Relaxed point defects in AgI (Fm-3m)

Each is one defect in a periodic cell, named by the atoms that it adds and removes. Nearby atoms may have rearranged, and its site needn't be the most stable one. Unless it was free, the lattice is the bulk crystal's, which may come from another functional.

One Ag vacancy (Ag26I27, charge -1), relaxed in r2SCAN+rVV10:
53
Lattice="9.1039 0 -9.1039 0 9.1039 -9.1039 9.1039 9.1039 0" pbc="T T T"
Ag 15.211 15.21 -18.204
Ag 9.098 6.111 -15.207
I 12.142 12.135 -15.174
I 15.153 15.153 -15.164
Ag 15.209 18.199 -15.216
I 9.093 9.106 -15.14
I 9.098 6.059 -12.161
I 6.051 9.103 -12.162
Ag 9.099 9.105 -12.174
I 15.166 12.133 -12.151
I 12.148 15.15 -12.156
Ag 6.069 6.069 -12.139
Ag 12.139 6.071 -12.138
I 12.147 9.105 -12.147
Ag 6.072 12.138 -12.139
I 9.101 12.149 -12.145
Ag 12.136 12.135 -12.139
Ag 9.11 15.211 -12.092
I 9.107 3.068 -9.117
Ag 9.102 6.041 -9.106
Ag 3.001 6.107 -9.109
I 6.057 6.052 -9.116
I 12.141 6.064 -9.104
I 3.078 9.104 -9.122
Ag 6.043 9.102 -9.11
I 9.099 9.103 -9.108
Ag 12.183 9.107 -9.103
I 15.151 9.107 -9.09
I 6.061 12.148 -9.106
I 12.147 12.146 -9.102
Ag 15.212 12.099 -9.11
Ag 9.106 12.173 -9.102
I 9.113 15.145 -9.092
Ag 9.102 3 -6.113
I 6.06 3.051 -6.062
I 3.047 6.068 -6.064
Ag 6.071 6.07 -6.07
I 9.102 6.051 -6.061
Ag 12.13 6.069 -6.075
Ag 2.995 9.096 -6.109
I 6.063 9.101 -6.064
I 12.144 9.104 -6.066
Ag 6.076 12.129 -6.077
I 9.109 12.148 -6.057
Ag 12.138 12.138 -6.07
Ag 9.105 9.102 -6.043
I 9.124 9.102 -3.07
I 3.055 3.054 -3.049
I 6.071 6.073 -3.033
Ag 6.108 9.101 -3.001
Ag 12.103 9.104 -3.003
Ag 9.108 12.098 -3.003
Ag 3 3.001 -0.006

One interstitial I atom (Ag27I28, charge +1), loosely relaxed in r2SCAN+rVV10:
55
Lattice="9.1039 0 -9.1039 0 9.1039 -9.1039 9.1039 9.1039 0" pbc="T T T"
Ag 15.172 18.176 -15.18
I 9.104 8.977 -15.104
Ag 12.098 15.224 -15.066
I 15.22 15.193 -15.141
Ag 15.416 12.173 -14.922
I 11.591 12.078 -14.664
Ag 15.144 15.108 -12.161
I 12.125 15.162 -12.153
I 9.116 5.921 -12.135
Ag 3.053 8.997 -12.05
I 6.15 8.983 -12.15
Ag 9.138 8.994 -12.11
I 12.152 9.012 -12.088
I 15.17 12.045 -12.124
Ag 9.099 15.146 -12.144
I 9.192 12.094 -12.043
Ag 12.218 12.09 -11.875
Ag 10.968 4.509 -10.291
I 6.577 12.075 -9.658
Ag 6.237 3.01 -9.16
I 6.103 5.95 -9.168
I 3.077 8.842 -9.066
Ag 6.096 9.009 -9.125
I 9.152 9.008 -9.09
I 15.269 9.164 -9.074
Ag 12.161 15.112 -9.085
Ag 6.175 15.226 -9.141
I 9.098 15.158 -9.125
Ag 9.192 18.101 -9.097
Ag 9.01 6.098 -8.994
Ag 12.191 9.248 -9.049
Ag 9.365 12.084 -9.022
I 12.232 12.163 -9.005
I 9.172 2.844 -8.936
I 12.376 6.386 -8.855
I 4.345 12.093 -7.78
I 5.99 3.067 -6.152
Ag 6.022 6.096 -6.121
I 9.068 6.058 -6.053
I 6.021 9.008 -6.12
Ag 9.103 9.012 -6.054
I 9.113 12.038 -6.07
Ag 9.092 15.097 -6.103
I 2.977 5.946 -6.043
Ag 3.018 9.007 -6.047
I 12.17 9.158 -5.973
Ag 8.792 2.915 -5.946
Ag 2.976 3.001 -5.911
Ag 6.191 2.936 -3.349
Ag 3.144 6.107 -3.141
I 6.082 6.062 -3.061
I 3.201 2.84 -2.982
Ag 6.086 9.02 -3.038
I 9.094 9.082 -3.047
Ag 9.158 12.011 -2.976

One interstitial I atom (Ag27I28, charge -1), loosely relaxed in r2SCAN+rVV10:
55
Lattice="9.1039 0 -9.1039 0 9.1039 -9.1039 9.1039 9.1039 0" pbc="T T T"
I 11.774 11.665 -15.558
I 15.53 15.477 -15.628
I 9.048 9.116 -15.122
I 13.661 13.603 -13.667
Ag 6.11 6.146 -12.095
I 9.062 6.059 -12.14
Ag 12.044 6.116 -12.084
I 6.065 9.059 -12.148
Ag 9.11 9.109 -12.142
I 12.105 9.118 -12.107
Ag 6.09 12.053 -12.115
I 9.081 12.139 -12.103
Ag 12.018 12.097 -12.006
I 15.543 11.649 -11.776
I 11.66 15.464 -11.779
I 6.067 6.053 -9.15
I 3.091 9.115 -9.158
Ag 9.127 0.051 -9.08
I 9.087 3.071 -9.12
Ag 9.12 6.058 -9.086
I 12.139 6.069 -9.095
Ag 6.067 9.11 -9.1
I 9.101 9.096 -9.109
Ag 12.17 9.094 -9.114
I 6.102 12.139 -9.124
I 12.121 12.133 -9.088
Ag 9.108 12.191 -9.1
Ag 6.058 3.054 -9.003
Ag 3.062 6.091 -8.99
I 15.153 9.163 -9.042
I 9.171 15.189 -9.042
Ag 6.12 6.116 -6.166
Ag 6.211 12.092 -6.193
I 9.112 6.076 -6.064
Ag 12.082 6.161 -6.125
Ag 3.03 8.925 -6.077
I 6.108 9.116 -6.097
I 12.121 9.083 -6.086
I 9.127 12.138 -6.085
Ag 12.129 12.093 -6.085
Ag 6.044 0.09 -6.046
I 6.041 3.093 -6.031
Ag 8.991 3.054 -6.047
Ag 0.111 6.1 -6.036
I 3.086 6.052 -6.015
Ag 9.099 9.1 -6.03
Ag 3.064 0.076 -3.063
I 3.072 3.091 -3.066
I 6.001 6.027 -3.105
Ag 0.106 3.059 -3.046
Ag 8.879 6.135 -2.955
Ag 6.106 8.889 -2.998
I 9.177 9.158 -3.046
Ag 6.142 6.13 -0.218
Ag 3.05 3.042 -0.126

One interstitial Ag atom (Ag28I27, charge +1), relaxed in r2SCAN+rVV10:
55
Lattice="9.1039 0 -9.1039 0 9.1039 -9.1039 9.1039 9.1039 0" pbc="T T T"
I 12.026 12.029 -15.308
I 9.099 9.091 -15.175
I 15.234 15.277 -15.243
Ag 13.646 13.561 -13.671
I 12.154 9.088 -12.158
I 9.082 12.163 -12.168
I 9.12 6.068 -12.138
I 6.069 9.15 -12.139
Ag 9.106 9.104 -12.139
I 12.082 15.268 -12.063
Ag 6.173 6.202 -12.029
Ag 11.982 11.995 -11.97
I 15.288 12.047 -12.021
I 9.105 3.019 -9.107
I 6.08 6.068 -9.078
Ag 9.106 6.071 -9.104
I 12.131 6.068 -9.131
I 3.039 9.086 -9.108
Ag 6.068 9.109 -9.103
I 9.112 9.135 -9.102
Ag 12.142 9.109 -9.104
I 15.168 9.087 -9.104
Ag 9.105 12.142 -9.104
I 6.051 12.157 -9.13
I 12.166 12.164 -9.07
I 9.099 15.15 -9.107
Ag 9.103 18.202 -9.105
Ag 6.079 3.025 -9.026
Ag 3.028 6.077 -9.044
Ag 12.03 6.207 -6.192
Ag 6.224 11.977 -6.228
Ag 6.077 0.075 -6.078
Ag 3.041 3.044 -6.058
I 6.065 3.04 -6.061
Ag 9.033 3.025 -6.078
I 3.041 6.049 -6.053
Ag 0.048 6.076 -6.078
Ag 6.059 6.05 -6.055
I 9.098 6.059 -6.067
Ag 3.024 9.033 -6.08
I 6.054 9.072 -6.052
Ag 9.105 9.107 -6.069
I 12.14 9.146 -6.06
I 9.125 12.163 -6.045
Ag 3.027 0.071 -3.029
Ag 0.075 3.026 -3.033
I 3.038 3.041 -3.04
Ag 6.061 3.05 -3.043
Ag 3.042 6.062 -3.047
I 6.054 6.051 -3.049
Ag 9.055 6.078 -3.027
Ag 6.077 9.045 -3.027
I 9.104 9.084 -3.041
Ag 3.035 3.026 -0.082
Ag 6.075 6.074 -0.053

I in place of one Ag atom (Ag26I28, charge -2), loosely relaxed in r2SCAN+rVV10:
54
Lattice="9.1039 0 -9.1039 0 9.1039 -9.1039 9.1039 9.1039 0" pbc="T T T"
Ag 15.27 15.279 -18.184
I 12.132 12.084 -15.185
I 15.137 15.102 -15.156
I 9.056 9.083 -14.892
I 9.085 6.014 -12.198
I 6.022 9.105 -12.185
I 12.168 9.095 -12.18
I 9.093 12.185 -12.231
I 12.161 15.102 -12.174
Ag 6.076 6.066 -12.133
Ag 12.126 6.113 -12.11
Ag 9.08 9.093 -12.096
Ag 6.092 12.146 -12.116
Ag 12.108 12.09 -12.107
I 15.171 12.08 -12.136
Ag 15.308 9.11 -12
Ag 9.13 15.278 -12.046
I 3.306 9.086 -9.156
I 9.057 9.086 -9.151
Ag 12.04 2.951 -9.116
I 9.082 3.372 -9.126
I 6.016 6.018 -9.125
I 12.171 5.991 -9.085
Ag 9.087 6.148 -9.122
Ag 6.106 9.097 -9.129
Ag 9.111 11.955 -9.1
Ag 15.247 12.032 -9.09
I 5.982 12.184 -9.115
I 12.213 12.224 -9.086
I 9.101 14.706 -9.109
Ag 12.027 15.245 -9.116
Ag 11.91 9.12 -8.975
I 14.647 9.108 -9.027
Ag 9.231 9.118 -6.298
Ag 6.156 0.007 -6.152
Ag 9.093 2.945 -6.172
Ag 9.093 15.245 -6.184
I 3.046 6.105 -6.058
Ag 6.097 6.112 -6.081
Ag 12.118 6.07 -6.092
Ag 2.978 9.093 -6.127
Ag 6.101 12.092 -6.098
Ag 12.128 12.136 -6.08
I 6.047 3.116 -6.032
I 9.123 5.989 -6.037
I 6.028 9.097 -6.042
I 9.122 12.226 -5.994
I 12.276 9.11 -5.926
I 9.175 9.107 -3.558
I 3.071 3.117 -3.056
I 6.099 6.139 -3.001
Ag 9.119 12.029 -2.957
Ag 2.946 0.008 -2.945
I 8.961 9.03 -0.145

I in place of one Ag atom (Ag26I28, charge -1, atomic moments summing to 0.7 μB), relaxed in r2SCAN+rVV10:
54
Lattice="9.1039 0 -9.1039 0 9.1039 -9.1039 9.1039 9.1039 0" pbc="T T T"
Ag 6.185 9.099 -15.261
Ag 9.092 6.135 -15.212
Ag 9.087 12.062 -15.216
I 12.121 12.089 -15.193
I 15.151 15.093 -15.159
I 9.069 9.095 -14.829
I 9.084 5.966 -12.153
I 6.029 9.096 -12.175
I 12.151 9.099 -12.161
I 9.08 12.226 -12.151
I 12.159 15.096 -12.159
Ag 6.076 6.065 -12.131
Ag 12.141 6.11 -12.126
Ag 9.07 9.087 -12.053
Ag 15.259 9.106 -12.054
Ag 6.072 12.135 -12.136
Ag 12.119 12.09 -12.138
I 15.177 12.066 -12.133
Ag 2.948 9.101 -12.02
I 9.052 9.09 -9.155
I 9.068 3.182 -9.138
I 6.06 5.969 -9.124
I 12.093 5.968 -9.09
Ag 2.999 6.136 -9.115
Ag 9.074 6.055 -9.133
Ag 15.158 6.151 -9.08
I 3.386 9.095 -9.138
Ag 6.148 9.089 -9.135
Ag 15.155 12.045 -9.089
Ag 2.994 12.063 -9.121
Ag 9.079 12.108 -9.131
I 6.06 12.224 -9.128
I 12.099 12.227 -9.09
I 9.088 14.984 -9.12
I 14.657 9.105 -9.049
Ag 11.889 9.1 -8.889
Ag 9.316 9.099 -6.32
I 9.121 5.97 -6.11
I 3.034 6.105 -6.072
Ag 6.084 6.111 -6.068
Ag 12.132 6.061 -6.077
Ag 3.037 9.102 -6.069
I 6.052 9.098 -6.058
Ag 6.071 12.087 -6.088
Ag 12.134 12.139 -6.073
I 9.118 12.223 -6.108
I 6.051 3.11 -6.047
I 12.29 9.1 -5.909
I 9.16 9.103 -3.566
I 3.06 3.108 -3.051
Ag 9.118 12.046 -3.055
I 6.099 6.146 -3.003
Ag 9.131 6.151 -3.048
I 8.986 9.072 -0.097
